Relaxed structures from a DFT study of Ga on Sn's site in free-standing monolayer 1T-SnS2

They can include metastable forms and reference structures, such as a clean host or a free molecule. Learned potentials proposed many of the starting structures, and made any amorphous part.

A slab (GaS72Sn35, net moment 1 μB), relaxed in HSE06:
108
Lattice="21.9573 0 0 -10.9787 19.0156 0 0 0 19" pbc="T T F"
S 1.902 1.097 7.893
S 16.469 1.048 8.013
S 5.509 1.059 7.997
S 9.156 1.055 8.015
S 12.811 1.052 8.017
S -0.001 4.219 7.992
S 3.672 4.241 7.995
S 7.329 4.231 8.005
S 10.985 4.227 8.01
S 14.646 4.222 8.013
S 18.316 4.2 8.02
S -1.828 7.39 8.018
S 1.829 7.394 8.016
S 5.492 7.402 8.014
S 9.153 7.4 8.011
S 12.814 7.399 8.012
S 16.477 7.39 8.018
S -3.659 10.565 8.025
S -0.003 10.564 8.027
S 3.657 10.565 8.027
S 7.317 10.568 8.017
S 10.979 10.574 8.015
S 14.638 10.576 8.019
S -5.493 13.738 8.02
S -1.832 13.732 8.028
S 1.828 13.733 8.034
S 5.486 13.734 8.035
S 9.142 13.739 8.015
S 12.794 13.764 8.023
S -7.325 16.905 7.995
S -3.661 16.902 8.019
S -0.001 16.9 8.028
S 3.659 16.899 8.035
S 7.305 16.894 8.035
S 20.177 0.96 8.078
S 10.919 16.995 8.082
Ga 0.228 0.131 9.179
Sn 3.651 0.008 9.427
Sn 1.832 3.158 9.425
Sn 5.493 3.171 9.445
Sn 7.315 0.004 9.462
Sn 10.975 0.001 9.471
Sn 14.633 0.003 9.469
Sn 18.293 0.004 9.458
Sn -1.796 3.116 9.463
Sn 9.152 3.171 9.459
Sn 12.812 3.172 9.461
Sn 16.479 3.167 9.463
Sn -3.647 6.32 9.466
Sn 0 6.322 9.46
Sn 3.661 6.333 9.461
Sn 7.322 6.34 9.459
Sn 10.984 6.342 9.459
Sn 14.645 6.339 9.46
Sn -5.488 9.509 9.468
Sn -1.832 9.501 9.476
Sn 1.825 9.5 9.474
Sn 5.488 9.504 9.47
Sn 9.153 9.51 9.462
Sn 12.812 9.514 9.461
Sn -7.329 12.698 9.469
Sn -3.666 12.679 9.477
Sn -0.006 12.674 9.482
Sn 3.654 12.672 9.484
Sn 7.318 12.67 9.47
Sn 10.982 12.688 9.466
Sn -1.838 15.846 9.475
Sn 1.823 15.844 9.484
Sn 5.483 15.842 9.492
Sn 9.148 15.84 9.461
Sn -9.178 15.902 9.467
Sn -5.504 15.855 9.464
S 0.026 1.98 10.801
S -9.251 18.049 10.804
S 3.662 2.115 10.882
S 7.321 2.119 10.907
S 10.983 2.117 10.913
S 14.643 2.112 10.913
S 18.299 2.097 10.915
S -1.816 5.251 10.908
S 1.829 5.258 10.9
S 5.495 5.28 10.906
S 9.155 5.285 10.908
S 12.814 5.284 10.91
S 16.473 5.276 10.914
S -3.659 8.44 10.917
S -0.001 8.438 10.919
S 3.659 8.443 10.919
S 7.324 8.452 10.913
S 10.983 8.455 10.911
S 14.639 8.452 10.913
S -5.498 11.626 10.919
S -1.836 11.617 10.927
S 1.825 11.614 10.929
S 5.491 11.618 10.926
S 9.15 11.625 10.915
S 12.806 11.628 10.916
S -7.339 14.817 10.911
S -3.671 14.796 10.921
S -0.008 14.789 10.93
S 3.653 14.786 10.936
S 7.315 14.791 10.937
S 10.965 14.799 10.918
S -5.51 17.971 10.902
S -1.836 17.963 10.92
S 1.829 17.963 10.927
S 5.491 17.956 10.936
S 8.914 17.824 11.107

A slab (GaS72Sn35, net moment 1 μB), relaxed in HSE06:
108
Lattice="21.9573 0 0 -10.9787 19.0156 0 0 0 19" pbc="T T F"
S 16.466 1.041 8.028
S 20.171 0.965 8.044
S 12.797 1.05 8.05
S 0.051 4.25 7.999
S 3.697 4.25 8.041
S 10.978 4.221 8.049
S 14.641 4.218 8.026
S 18.298 4.219 7.974
S -1.83 7.408 8.01
S 1.845 7.408 8.033
S 5.503 7.408 8.042
S 9.154 7.394 8.047
S 12.811 7.394 8.038
S 16.472 7.394 8.022
S -3.666 10.577 8.041
S -0.004 10.575 8.037
S 3.66 10.572 8.043
S 7.323 10.568 8.047
S 1.82 13.739 8.05
S 5.484 13.729 8.049
S 3.649 16.897 8.047
S 7.311 16.876 8.039
S 5.417 1.047 8.127
S 9.119 1.053 8.075
S 7.319 4.22 8.065
S 10.982 10.566 8.052
S 14.638 10.57 8.05
S -1.845 13.746 8.059
S 9.148 13.725 8.057
S 12.806 13.745 8.076
S -5.503 13.754 8.071
S -7.341 16.948 8.113
S -3.688 16.915 8.091
S -0.019 16.905 8.063
S 10.969 16.907 8.079
S 1.687 1.074 8.243
Sn 20.146 3.116 9.351
Sn 7.294 0.001 9.545
Sn 10.971 -0.001 9.511
Sn 5.506 3.17 9.534
Sn 9.157 3.168 9.511
Sn 12.819 3.164 9.49
Sn 16.485 3.153 9.459
Sn 1.895 3.283 9.498
Sn -3.648 6.319 9.451
Sn 7.331 6.344 9.501
Sn 10.989 6.336 9.494
Sn 14.648 6.331 9.473
Sn -0.009 6.354 9.455
Sn 3.682 6.378 9.492
Sn -5.487 9.502 9.486
Sn -1.836 9.515 9.48
Sn 1.827 9.522 9.485
Sn 5.497 9.524 9.495
Sn 9.155 9.51 9.5
Sn 12.814 9.505 9.496
Sn -3.671 12.685 9.507
Sn -0.009 12.685 9.498
Sn 3.657 12.684 9.496
Sn 7.32 12.68 9.503
Sn 10.978 12.677 9.512
Sn 14.63 12.68 9.515
Sn 1.823 15.85 9.503
Sn 5.488 15.846 9.497
Sn 9.145 15.84 9.509
Sn -5.514 15.855 9.545
Sn -1.843 15.852 9.523
Sn 12.782 15.862 9.543
Ga 10.853 18.805 9.507
Sn 3.664 19.011 9.491
Sn 7.343 19.002 9.471
Sn -7.376 19.008 9.649
S 0.088 1.998 10.758
S 14.659 2.114 10.932
S 18.347 2.121 10.893
S -1.8 5.217 10.869
S 1.832 5.331 10.949
S 12.825 5.278 10.936
S 16.492 5.267 10.908
S -3.647 8.425 10.92
S -0.005 8.449 10.923
S 10.986 8.444 10.946
S 14.649 8.436 10.935
S 3.661 8.47 10.944
S 7.321 8.454 10.947
S -1.834 11.617 10.944
S 1.824 11.622 10.943
S 5.486 11.623 10.95
S 3.654 14.791 10.949
S 5.496 17.964 10.934
S 9.155 17.955 10.938
S 7.329 2.122 10.982
S 10.99 2.115 10.954
S 3.657 2.174 10.996
S 5.491 5.304 10.953
S 9.157 5.286 10.952
S -5.488 11.607 10.951
S 9.146 11.611 10.955
S 12.808 11.606 10.958
S -7.33 14.781 10.98
S -3.667 14.788 10.973
S -0.005 14.79 10.957
S 7.308 14.783 10.955
S 10.959 14.768 10.975
S -9.25 17.957 10.964
S -5.495 17.958 11.026
S -1.834 17.963 10.975
S 1.83 17.962 10.951

A slab (GaS72Sn35, charge -1), relaxed in r2SCAN+rVV10:
108
Lattice="21.931 0 0 -10.9655 18.9928 0 0 0 19" pbc="T T F"
S 5.469 1.05 8.039
S 16.463 1.05 8.041
S 9.135 1.051 8.036
S 12.798 1.051 8.037
S 0 4.224 8.025
S 3.644 4.21 8.039
S 7.306 4.217 8.034
S 10.966 4.218 8.033
S 14.626 4.217 8.036
S 18.287 4.21 8.041
S -1.825 7.387 8.036
S 1.825 7.387 8.035
S 5.478 7.385 8.035
S 9.137 7.387 8.032
S 12.796 7.387 8.033
S 16.454 7.384 8.037
S -3.653 10.553 8.037
S 0 10.552 8.038
S 3.653 10.553 8.037
S 7.309 10.557 8.035
S 10.966 10.557 8.034
S 14.623 10.557 8.036
S -5.48 13.718 8.035
S -1.826 13.716 8.038
S 1.827 13.716 8.038
S 5.48 13.718 8.035
S 9.141 13.732 8.039
S 12.791 13.732 8.039
S -7.307 16.881 8.025
S -3.655 16.879 8.035
S 0 16.88 8.037
S 3.655 16.88 8.036
S 7.307 16.881 8.025
S 1.773 1.024 8.06
S 20.159 1.023 8.061
S 10.965 16.946 8.06
Ga 0 0 9.501
Sn 3.586 0 9.499
Sn 7.287 0 9.499
Sn 10.966 0 9.499
Sn 14.645 0 9.5
Sn 18.345 0 9.5
Sn -1.793 3.105 9.5
Sn 1.793 3.106 9.5
Sn 5.462 3.153 9.498
Sn 9.131 3.162 9.496
Sn 12.8 3.162 9.497
Sn 16.469 3.153 9.5
Sn -3.643 6.31 9.5
Sn 0 6.306 9.5
Sn 3.643 6.31 9.499
Sn 7.304 6.327 9.495
Sn 10.966 6.331 9.494
Sn 14.627 6.327 9.497
Sn -5.482 9.496 9.499
Sn -1.827 9.489 9.502
Sn 1.828 9.489 9.502
Sn 5.483 9.496 9.498
Sn 9.138 9.504 9.495
Sn 12.793 9.504 9.496
Sn -7.322 12.683 9.499
Sn -3.661 12.666 9.502
Sn 0 12.662 9.503
Sn 3.662 12.666 9.502
Sn 7.322 12.682 9.499
Sn 10.966 12.686 9.498
Sn -5.504 15.84 9.5
Sn -1.834 15.831 9.502
Sn 1.835 15.831 9.503
Sn 5.504 15.839 9.5
Sn -9.172 15.886 9.499
Sn 9.172 15.887 9.499
S 0.001 2.047 10.939
S -9.192 17.969 10.939
S 9.193 17.969 10.94
S 3.659 2.112 10.974
S 7.311 2.113 10.963
S 10.966 2.113 10.961
S 14.621 2.113 10.965
S 18.273 2.112 10.975
S -1.824 5.261 10.96
S 1.826 5.261 10.959
S 5.486 5.274 10.963
S 9.139 5.276 10.959
S 12.792 5.276 10.96
S 16.446 5.275 10.965
S -3.656 8.436 10.963
S 0 8.435 10.964
S 3.657 8.436 10.962
S 7.313 8.44 10.96
S 10.966 8.44 10.959
S 14.618 8.44 10.961
S -5.488 11.608 10.962
S -1.829 11.605 10.965
S 1.83 11.605 10.965
S 5.488 11.608 10.962
S 9.141 11.605 10.963
S 12.791 11.605 10.963
S -7.322 14.782 10.959
S -3.66 14.775 10.963
S 0 14.774 10.965
S 3.66 14.775 10.964
S 7.322 14.781 10.959
S 10.966 14.768 10.974
S -5.497 17.943 10.958
S -1.831 17.942 10.962
S 1.832 17.941 10.963
S 5.498 17.942 10.96

A slab (GaS72Sn35, charge -1), relaxed in HSE06:
108
Lattice="21.9573 0 0 -10.9787 19.0156 0 0 0 19" pbc="T T F"
S -0.001 4.228 8.036
S 3.647 4.213 8.047
S 7.314 4.22 8.039
S 10.98 4.221 8.04
S 14.644 4.221 8.045
S -1.828 7.397 8.044
S 1.826 7.397 8.04
S 5.483 7.395 8.037
S 9.148 7.397 8.034
S 12.811 7.397 8.038
S 16.474 7.395 8.044
S 3.656 10.569 8.046
S 7.317 10.574 8.043
S 10.98 10.574 8.044
S 14.641 10.573 8.049
S -7.315 16.899 8.05
S 1.779 1.024 8.075
S 5.476 1.047 8.055
S 9.146 1.048 8.052
S 12.813 1.049 8.055
S 16.482 1.048 8.062
S 20.176 1.026 8.079
S 18.309 4.214 8.053
S -3.657 10.569 8.051
S -0.001 10.569 8.051
S -5.486 13.737 8.058
S -1.829 13.735 8.061
S 1.828 13.736 8.059
S 5.486 13.739 8.055
S 9.151 13.752 8.06
S 12.807 13.751 8.061
S -3.659 16.898 8.06
S 0 16.899 8.062
S 3.66 16.899 8.061
S 7.315 16.901 8.051
S 10.979 16.958 8.082
Sn 3.592 0 9.504
Sn 7.296 0 9.503
Sn 10.979 0 9.505
Sn 14.662 0 9.508
Sn 18.366 0.001 9.51
Sn -1.795 3.11 9.5
Sn 1.794 3.111 9.497
Sn 5.468 3.157 9.49
Sn 9.142 3.166 9.488
Sn 12.815 3.166 9.492
Sn 16.489 3.157 9.498
Sn -3.648 6.318 9.492
Sn 0 6.314 9.493
Sn 3.647 6.318 9.485
Sn 7.312 6.335 9.48
Sn 10.979 6.339 9.481
Sn 14.645 6.335 9.487
Sn -5.489 9.508 9.494
Sn -1.83 9.5 9.498
Sn 1.829 9.5 9.495
Sn 5.489 9.508 9.487
Sn 9.149 9.516 9.484
Sn 12.808 9.516 9.488
Sn -7.331 12.698 9.503
Sn -3.666 12.681 9.507
Sn 0 12.677 9.507
Sn 3.666 12.681 9.504
Sn 7.331 12.698 9.5
Sn 10.979 12.702 9.5
Sn -1.836 15.85 9.513
Sn 1.837 15.85 9.512
Sn -9.182 15.905 9.51
Sn -5.51 15.858 9.512
Sn 5.51 15.858 9.512
Sn 9.182 15.905 9.51
Ga -10.977 19.013 9.5
S 0.001 2.059 10.927
S 7.319 2.119 10.943
S 10.977 2.119 10.943
S 14.637 2.119 10.949
S -1.827 5.271 10.938
S 1.83 5.271 10.935
S 5.492 5.283 10.934
S 9.149 5.285 10.931
S 12.806 5.285 10.935
S 16.465 5.284 10.942
S -3.661 8.446 10.941
S 0.001 8.445 10.941
S 3.662 8.445 10.935
S 7.321 8.449 10.931
S 10.977 8.449 10.933
S 14.635 8.449 10.938
S -5.495 11.619 10.948
S 1.832 11.616 10.949
S 5.495 11.617 10.943
S 9.151 11.615 10.944
S 12.805 11.616 10.946
S -9.197 17.989 10.933
S 9.2 17.989 10.935
S 3.664 2.118 10.956
S 18.294 2.119 10.962
S -1.831 11.616 10.951
S -7.33 14.797 10.953
S -3.664 14.791 10.957
S 0 14.79 10.958
S 3.664 14.789 10.956
S 7.33 14.795 10.952
S 10.978 14.783 10.966
S -5.502 17.967 10.95
S -1.834 17.965 10.954
S 1.833 17.964 10.955
S 5.502 17.965 10.954

A slab (GaS72Sn35, charge -2, net moment 1 μB), relaxed in r2SCAN+rVV10:
108
Lattice="21.931 0 0 -10.9655 18.9928 0 0 0 19" pbc="T T F"
S 5.478 1.054 8.037
S 9.125 1.057 8.033
S 12.811 1.057 8.034
S 16.458 1.055 8.04
S 0.001 4.216 8.022
S 3.644 4.211 8.037
S 7.307 4.207 8.03
S 10.968 4.22 8.032
S 14.628 4.208 8.034
S 18.29 4.212 8.041
S -1.833 7.392 8.034
S 1.836 7.392 8.032
S 5.469 7.39 8.032
S 9.15 7.393 8.03
S 12.786 7.393 8.032
S 16.466 7.39 8.037
S -3.652 10.543 8.037
S 3.655 10.543 8.035
S 10.968 10.549 8.034
S 0.002 10.555 8.039
S 7.312 10.559 8.035
S 14.624 10.559 8.038
S -5.489 13.724 8.035
S -1.815 13.723 8.039
S 1.818 13.723 8.038
S 5.494 13.725 8.034
S 9.136 13.737 8.04
S 12.801 13.737 8.04
S -7.306 16.874 8.024
S -3.654 16.881 8.035
S 0.002 16.87 8.037
S 3.658 16.882 8.036
S 7.31 16.875 8.025
S 1.766 1.026 8.059
S 20.168 1.026 8.06
S 10.968 16.947 8.059
Ga 0.002 0.001 9.499
Sn 3.589 0.002 9.499
Sn 7.289 0.001 9.499
Sn 10.968 0.001 9.501
Sn 14.646 0.001 9.501
Sn 18.346 0.002 9.501
Sn -1.791 3.107 9.5
Sn 1.795 3.108 9.498
Sn 5.465 3.155 9.497
Sn 9.134 3.163 9.495
Sn 12.802 3.163 9.497
Sn 16.471 3.155 9.501
Sn -3.641 6.312 9.502
Sn 0.002 6.309 9.5
Sn 3.646 6.312 9.498
Sn 7.307 6.328 9.495
Sn 10.968 6.332 9.495
Sn 14.629 6.329 9.499
Sn -5.481 9.498 9.503
Sn -1.825 9.491 9.505
Sn 1.83 9.491 9.503
Sn 5.485 9.498 9.499
Sn 9.14 9.504 9.497
Sn 12.795 9.504 9.499
Sn -7.32 12.684 9.503
Sn -3.659 12.667 9.506
Sn 0.002 12.663 9.507
Sn 3.663 12.667 9.504
Sn 7.324 12.684 9.5
Sn 10.968 12.686 9.501
Sn -5.501 15.84 9.502
Sn -1.832 15.832 9.505
Sn 1.836 15.832 9.505
Sn 5.505 15.84 9.502
Sn -9.171 15.888 9.501
Sn 9.175 15.888 9.501
S 0.003 2.048 10.94
S -9.198 17.97 10.939
S 9.203 17.97 10.94
S 3.66 2.121 10.974
S 7.311 2.114 10.964
S 10.967 2.126 10.965
S 14.624 2.113 10.967
S 18.276 2.12 10.977
S -1.83 5.258 10.962
S 1.836 5.258 10.96
S 5.476 5.271 10.965
S 9.15 5.272 10.962
S 12.784 5.272 10.964
S 16.459 5.271 10.969
S -3.654 8.436 10.967
S 0.003 8.446 10.968
S 3.659 8.436 10.963
S 10.967 8.441 10.963
S 7.314 8.452 10.964
S 14.621 8.453 10.968
S -5.496 11.605 10.969
S -1.816 11.602 10.972
S 1.821 11.602 10.971
S 5.501 11.605 10.966
S 9.133 11.603 10.967
S 12.802 11.604 10.969
S -7.321 14.784 10.963
S -3.658 14.789 10.97
S 0.002 14.775 10.97
S 3.663 14.788 10.969
S 7.325 14.784 10.961
S 10.968 14.78 10.978
S -5.488 17.942 10.961
S -1.841 17.938 10.967
S 1.845 17.938 10.968
S 5.493 17.941 10.963

A slab (GaS72Sn35, charge -2, net moment 1 μB), relaxed in r2SCAN+rVV10:
108
Lattice="21.931 0 0 -10.9655 18.9928 0 0 0 19" pbc="T T F"
S 5.468 1.049 8.04
S 9.132 1.039 8.036
S 16.462 1.041 8.038
S 12.798 1.05 8.036
S -0.006 4.228 8.023
S 3.65 4.216 8.038
S 7.295 4.223 8.032
S 10.975 4.225 8.03
S 14.617 4.223 8.032
S 18.294 4.216 8.037
S -1.827 7.377 8.034
S 1.825 7.388 8.037
S 5.476 7.373 8.035
S 9.136 7.387 8.032
S 12.793 7.375 8.03
S 16.454 7.385 8.036
S -3.663 10.559 8.038
S 0.009 10.56 8.041
S 3.642 10.559 8.039
S 7.318 10.565 8.035
S 10.955 10.564 8.033
S 14.631 10.564 8.036
S -5.482 13.709 8.037
S -1.826 13.717 8.043
S 1.825 13.705 8.042
S 5.481 13.719 8.038
S 9.14 13.724 8.04
S 12.79 13.733 8.041
S -7.315 16.885 8.025
S -3.648 16.886 8.037
S -0.01 16.886 8.039
S 3.664 16.886 8.036
S 7.301 16.884 8.025
S 1.77 1.016 8.059
S 20.159 1.023 8.057
S 10.971 16.951 8.06
Ga 0 0 9.499
Sn 3.586 -0.001 9.5
Sn 7.287 0 9.502
Sn 10.965 0 9.502
Sn 14.644 0 9.501
Sn 18.345 0.001 9.499
Sn -1.794 3.106 9.497
Sn 1.793 3.106 9.499
Sn 5.463 3.154 9.5
Sn 9.131 3.162 9.497
Sn 12.799 3.162 9.497
Sn 16.468 3.154 9.499
Sn -3.643 6.311 9.5
Sn 0 6.308 9.501
Sn 3.644 6.311 9.501
Sn 7.304 6.327 9.497
Sn 10.965 6.331 9.495
Sn 14.626 6.327 9.497
Sn -5.483 9.496 9.502
Sn -1.827 9.489 9.507
Sn 1.827 9.489 9.508
Sn 5.483 9.496 9.502
Sn 9.138 9.504 9.497
Sn 12.793 9.504 9.497
Sn -7.322 12.682 9.503
Sn -3.661 12.666 9.507
Sn 0 12.662 9.511
Sn 3.661 12.666 9.508
Sn 7.322 12.682 9.502
Sn 10.965 12.685 9.501
Sn -5.503 15.839 9.503
Sn -1.834 15.831 9.508
Sn 1.834 15.831 9.508
Sn 5.503 15.839 9.503
Sn -9.172 15.887 9.501
Sn 9.172 15.887 9.501
S -0.006 2.041 10.938
S -9.194 17.97 10.941
S 9.195 17.978 10.939
S 3.663 2.108 10.976
S 7.301 2.106 10.968
S 10.975 2.107 10.966
S 14.614 2.107 10.967
S 18.281 2.108 10.975
S -1.825 5.259 10.96
S 1.826 5.268 10.962
S 5.484 5.274 10.966
S 9.14 5.287 10.963
S 12.792 5.276 10.962
S 16.448 5.283 10.966
S -3.666 8.428 10.968
S 0.01 8.428 10.971
S 3.647 8.428 10.969
S 7.323 8.434 10.966
S 10.956 8.434 10.963
S 14.629 8.434 10.966
S -5.489 11.608 10.968
S -1.829 11.617 10.974
S 1.829 11.606 10.973
S 5.49 11.62 10.97
S 9.14 11.606 10.967
S 12.792 11.617 10.969
S -7.33 14.778 10.964
S -3.652 14.77 10.971
S -0.01 14.768 10.975
S 3.671 14.77 10.972
S 7.316 14.778 10.964
S 10.972 14.766 10.977
S -1.833 17.943 10.968
S 5.499 17.944 10.961
S -5.498 17.952 10.963
S 1.834 17.954 10.969

A slab (GaS72Sn35, charge +2, net moment 1 μB), relaxed in HSE06:
108
Lattice="21.9573 0 0 -10.9787 19.0156 0 0 0 19" pbc="T T F"
S 12.803 13.566 7.822
S 5.601 1.136 7.892
S 10.937 16.842 7.914
S 9.183 1.06 8.028
S 7.336 4.243 8.04
S 10.996 4.214 8.048
S 9.149 7.371 8.046
S 12.818 7.358 8.035
S 7.31 10.537 8.043
S 10.965 10.497 7.989
S 14.653 10.512 7.997
S -3.66 10.561 8.046
S -5.502 13.742 7.998
S -1.838 13.74 8.049
S 9.134 13.687 7.982
S -3.681 16.912 8.02
S -7.421 16.968 8.009
S 12.825 1.05 8.063
S 1.827 1.076 8.058
S 16.473 1.057 8.068
S 20.11 1.068 8.076
S 0.002 4.219 8.124
S 3.636 4.21 8.096
S 14.655 4.209 8.066
S 18.331 4.2 8.11
S -1.823 7.39 8.084
S 1.823 7.388 8.091
S 5.483 7.379 8.073
S 16.483 7.366 8.058
S -0.003 10.565 8.07
S 3.653 10.559 8.068
S 1.825 13.736 8.066
S 5.484 13.731 8.055
S -0.003 16.904 8.06
S 3.664 16.903 8.072
S 7.324 16.913 8.067
Ga 10.969 18.964 8.752
Sn 12.78 15.59 9.146
Sn 3.856 0.139 9.233
Sn 10.95 12.581 9.404
Sn 14.663 12.607 9.413
Sn 9.11 15.754 9.421
Sn 7.379 0.004 9.453
Sn 18.256 0.017 9.505
Sn 5.526 3.231 9.486
Sn 9.173 3.174 9.491
Sn 12.819 3.162 9.515
Sn 16.468 3.176 9.535
Sn -3.657 6.347 9.535
Sn 7.332 6.344 9.517
Sn 10.988 6.322 9.501
Sn 14.645 6.323 9.511
Sn 3.661 6.365 9.539
Sn -1.83 9.514 9.52
Sn 1.826 9.517 9.53
Sn 5.479 9.5 9.516
Sn 9.142 9.47 9.488
Sn 12.814 9.464 9.46
Sn 16.478 9.484 9.49
Sn 7.29 12.633 9.484
Sn -3.653 12.668 9.486
Sn -0.002 12.675 9.517
Sn 3.647 12.667 9.517
Sn -5.481 15.828 9.457
Sn -1.825 15.837 9.498
Sn 1.824 15.838 9.52
Sn 5.466 15.824 9.519
Sn 0.019 19.012 9.509
Sn 3.653 19.009 9.525
Sn -1.818 3.205 9.608
Sn 1.814 3.226 9.598
Sn -0.004 6.369 9.561
S -7.422 14.836 10.796
S 11.053 14.823 10.792
S -5.589 17.984 10.84
S 3.657 2.01 10.897
S 7.298 2.09 10.913
S 10.988 8.45 10.936
S 14.635 8.458 10.94
S -5.513 11.641 10.922
S 9.165 11.622 10.917
S 12.804 11.638 10.862
S -3.7 14.801 10.933
S 7.342 14.761 10.938
S -1.857 17.953 10.945
S 10.974 2.102 10.958
S 14.649 2.098 10.976
S 18.318 2.078 10.991
S -1.838 5.327 11.02
S 1.854 5.321 11.023
S 5.494 5.271 10.978
S 9.153 5.267 10.957
S 12.813 5.273 10.961
S 16.472 5.278 10.982
S 7.325 8.449 10.964
S -3.67 8.472 10.97
S -0.002 8.476 10.993
S 3.666 8.465 10.986
S -1.847 11.636 10.962
S 1.825 11.628 10.977
S 5.494 11.616 10.964
S -0.017 14.791 10.966
S 3.66 14.78 10.975
S 1.829 17.949 10.974
S 5.514 17.934 10.975
S 10.868 18.703 11.046
S 9.044 17.797 11.14
S 0.009 2.379 11.178

A slab (GaS72Sn35, charge +1, net moment 2 μB), relaxed in HSE06:
108
Lattice="21.9573 0 0 -10.9787 19.0156 0 0 0 19" pbc="T T F"
S -0.002 4.242 7.835
S 3.756 4.285 7.849
S 18.201 4.282 7.852
S -1.85 7.42 7.922
S 1.846 7.42 7.922
S 1.856 1.04 7.968
S 5.442 1.034 8.018
S 16.514 1.033 8.022
S 20.087 1.039 7.961
S 9.139 1.051 8.008
S 12.817 1.05 8.009
S 7.34 4.227 7.972
S 10.978 4.229 7.994
S 14.616 4.226 7.973
S 5.515 7.427 7.963
S 9.157 7.409 7.999
S 12.798 7.409 8
S 16.44 7.426 7.964
S -3.673 10.584 7.997
S -0.002 10.583 7.981
S 3.669 10.584 7.998
S 7.332 10.589 8.025
S 10.977 10.588 8.044
S 14.622 10.589 8.024
S -1.839 13.744 8.022
S 1.835 13.744 8.023
S -3.684 16.9 8.043
S -0.002 16.902 8.023
S 3.68 16.9 8.046
S -5.508 13.753 8.053
S 5.504 13.753 8.056
S 9.165 13.771 8.104
S 12.787 13.772 8.102
S -7.366 16.912 8.129
S 7.359 16.911 8.134
S 10.974 17.078 8.348
Sn 1.933 3.239 9.178
Sn 20.025 3.235 9.181
Sn -0.002 6.358 9.321
Sn 5.516 3.175 9.403
Sn 9.155 3.173 9.444
Sn 12.8 3.173 9.444
Sn 16.44 3.175 9.405
Sn 7.327 6.346 9.428
Sn 14.628 6.346 9.429
Sn 3.677 6.369 9.371
Sn 18.278 6.368 9.373
Sn -5.495 9.515 9.448
Sn -1.831 9.52 9.418
Sn 1.828 9.52 9.418
Sn 5.491 9.515 9.449
Sn 7.322 -0.002 9.473
Sn 10.977 -0.001 9.463
Sn 10.977 6.341 9.452
Sn 9.149 9.507 9.476
Sn 12.805 9.507 9.476
Sn -7.315 12.668 9.508
Sn -3.66 12.68 9.475
Sn -0.002 12.683 9.461
Sn 3.656 12.679 9.476
Sn 7.311 12.667 9.51
Sn 10.977 12.663 9.54
Sn -5.484 15.844 9.528
Sn -1.829 15.848 9.481
Sn 1.824 15.848 9.482
Sn 5.478 15.842 9.532
Sn 3.652 19.013 9.476
Sn 3.656 0 9.561
Sn -9.13 15.81 9.622
Sn 9.125 15.808 9.625
Sn 7.317 19.013 9.569
Ga 10.975 18.529 10.161
S -0.002 1.809 10.335
S -1.8 5.215 10.75
S 1.798 5.215 10.748
S 3.597 2.191 10.834
S 18.358 2.19 10.837
S 5.464 5.282 10.844
S 16.491 5.282 10.846
S -0.002 8.414 10.838
S 7.303 2.126 10.891
S 10.977 2.118 10.902
S 14.652 2.126 10.893
S 9.139 5.282 10.893
S 12.816 5.282 10.893
S -3.642 8.426 10.867
S 3.638 8.425 10.867
S 7.305 8.439 10.902
S 10.977 8.44 10.919
S 14.649 8.439 10.902
S -5.473 11.599 10.929
S -1.825 11.604 10.903
S 1.82 11.604 10.904
S 5.469 11.598 10.931
S -3.646 14.786 10.946
S -0.003 14.786 10.926
S 3.641 14.784 10.949
S -1.83 17.967 10.923
S 1.824 17.967 10.925
S 9.136 11.6 10.959
S 12.818 11.601 10.958
S 7.277 14.748 11.007
S -7.281 14.75 11.003
S 10.977 14.758 11.048
S -5.472 17.979 10.968
S 5.466 17.978 10.974
S -9.032 17.903 11.161
S 9.027 17.901 11.165
